Relaxed structures from a DFT study of TiBr adsorbed on Si-terminated C54-TiSi2(111)

They can include metastable forms and reference structures, such as a clean host or a free molecule. Learned potentials proposed many of the starting structures, and made any amorphous part.

A slab (BrSi48Ti25), relaxed in rev-vdW-DF2 with the first 30 atoms held:
74
Lattice="11.8869 0 0 -3.2621 11.4608 0 0 0 22.5" pbc="T T F"
Si 0.07 2.651 6
Si 6.014 2.651 6
Si 2.945 6.471 6
Si 8.889 6.471 6
Si -0.123 10.292 6
Si 5.82 10.292 6
Si 3.042 1.896 6.934
Si 8.986 1.896 6.934
Si -0.026 5.716 6.934
Si 5.917 5.716 6.934
Si 2.849 9.536 6.934
Si 8.792 9.536 6.934
Ti 5.072 0.384 7.256
Ti 11.016 0.384 7.256
Ti 2.004 4.204 7.256
Ti 7.947 4.204 7.256
Ti -1.065 8.024 7.256
Ti 4.879 8.024 7.256
Ti -0.968 3.448 8.19
Ti 4.975 3.448 8.19
Ti 1.907 7.269 8.19
Ti 7.85 7.269 8.19
Ti -1.162 11.089 8.19
Ti 4.782 11.089 8.19
Si 1.062 1.936 8.512
Si 7.005 1.936 8.512
Si 3.937 5.757 8.512
Si 9.88 5.757 8.512
Si 0.868 9.577 8.512
Si 6.812 9.577 8.512
Si 9.974 1.21 9.441
Si 3.995 1.207 9.462
Si 0.92 5.029 9.461
Si 6.88 5.039 9.462
Si -2.141 8.85 9.463
Si 3.79 8.834 9.456
Si 8.86 3.443 9.744
Si 2.917 3.453 9.726
Si -0.146 7.275 9.74
Si 5.798 7.276 9.737
Si 2.709 11.073 9.734
Si 8.687 11.09 9.744
Si -0.062 2.679 10.519
Si 5.885 2.706 10.546
Si 2.815 6.517 10.549
Si 8.774 6.527 10.541
Si -0.243 10.336 10.541
Si 5.699 10.307 10.538
Ti 7.923 1.152 10.94
Ti 1.988 1.183 11.134
Ti -1.087 4.981 11.154
Ti 4.875 5.011 11.163
Ti 1.817 8.841 11.151
Ti 7.744 8.837 11.161
Ti 4.965 0.469 11.917
Ti 10.859 0.467 11.888
Ti 1.857 4.276 11.884
Ti 7.804 4.26 11.913
Ti -1.211 8.102 11.903
Ti 4.733 8.088 11.903
Si 3.795 2.743 12.263
Si 0.734 6.579 12.262
Si 6.687 6.571 12.267
Si -2.34 10.399 12.288
Si 9.671 2.712 12.422
Si 3.648 10.432 12.364
Si 0.178 2.636 12.861
Si 9.015 6.433 12.904
Si 3.064 6.458 12.915
Si 0.004 10.282 12.9
Si 5.976 10.258 12.935
Si 6.101 2.648 12.952
Ti 8.042 1.106 13.641
Br 8.16 1.096 16.005

A slab (BrSi48Ti25), relaxed in rev-vdW-DF2 with the first 30 atoms held:
74
Lattice="11.8869 0 0 -3.2621 11.4608 0 0 0 22.5" pbc="T T F"
Si 0.07 2.651 6
Si 6.014 2.651 6
Si 2.945 6.471 6
Si 8.889 6.471 6
Si -0.123 10.292 6
Si 5.82 10.292 6
Si 3.042 1.896 6.934
Si 8.986 1.896 6.934
Si -0.026 5.716 6.934
Si 5.917 5.716 6.934
Si 2.849 9.536 6.934
Si 8.792 9.536 6.934
Ti 5.072 0.384 7.256
Ti 11.016 0.384 7.256
Ti 2.004 4.204 7.256
Ti 7.947 4.204 7.256
Ti -1.065 8.024 7.256
Ti 4.879 8.024 7.256
Ti -0.968 3.448 8.19
Ti 4.975 3.448 8.19
Ti 1.907 7.269 8.19
Ti 7.85 7.269 8.19
Ti -1.162 11.089 8.19
Ti 4.782 11.089 8.19
Si 1.062 1.936 8.512
Si 7.005 1.936 8.512
Si 3.937 5.757 8.512
Si 9.88 5.757 8.512
Si 0.868 9.577 8.512
Si 6.812 9.577 8.512
Si 4.031 1.211 9.442
Si 9.938 1.207 9.461
Si 0.935 5.039 9.462
Si 6.863 5.028 9.46
Si -2.154 8.834 9.455
Si 3.802 8.85 9.463
Si 2.915 3.443 9.744
Si 8.86 3.453 9.726
Si -0.146 7.276 9.736
Si 5.797 7.274 9.74
Si 2.743 11.089 9.744
Si 8.652 11.072 9.733
Si -0.06 2.706 10.546
Si 5.882 2.679 10.518
Si 2.829 6.527 10.541
Si 8.758 6.516 10.548
Si -0.246 10.307 10.537
Si 5.7 10.336 10.541
Ti 1.976 1.15 10.937
Ti 7.931 1.182 11.133
Ti -1.069 5.01 11.162
Ti 4.856 4.981 11.153
Ti 1.799 8.836 11.159
Ti 7.759 8.84 11.151
Ti 4.916 0.466 11.887
Ti 10.906 0.468 11.916
Ti 1.858 4.258 11.913
Ti 7.8 4.275 11.883
Ti -1.212 8.087 11.903
Ti 4.731 8.1 11.902
Si 9.738 2.743 12.263
Si 0.743 6.571 12.266
Si 6.676 6.578 12.264
Si 3.602 10.398 12.288
Si 3.729 2.712 12.418
Si -2.296 10.432 12.362
Si 6.123 2.635 12.861
Si 3.072 6.429 12.904
Si 9.007 6.457 12.915
Si 0.033 10.256 12.934
Si 5.947 10.28 12.899
Si 0.156 2.646 12.953
Ti 2.101 1.106 13.638
Br 2.236 1.1 16.002
